Relaxed crystal structures

Ag2AsSe3 (P21/c), relaxed in r2SCAN+rVV10:
{"group": "P2_1/c", "cell": {"a": 10.504, "b": 7.419, "c": 7.402, "beta": 85.24}, "sites": [["Ag", "4e", 0.1819, 0.6222, 0.176], ["Ag", "4e", 0.5044, 0.6457, 0.7516], ["As", "4e", 0.2142, 0.1401, 0.1247], ["Se", "4e", 0.0511, 0.1118, 0.8938], ["Se", "4e", 0.3285, 0.8746, 0.0283], ["Se", "4e", 0.3447, 0.3769, -0.0097]]}

Nd3AsSe2 (Immm), relaxed in r2SCAN+rVV10:
{"group": "Immm", "cell": {"a": 4.216, "b": 5.962, "c": 12.704}, "sites": [["Nd", "2a", 0, 0, 0], ["Nd", "4i", 0, 0, 0.3401], ["As", "2d", 0.5, 0, 0.5], ["Se", "4j", 0.5, 0, 0.1682]]}
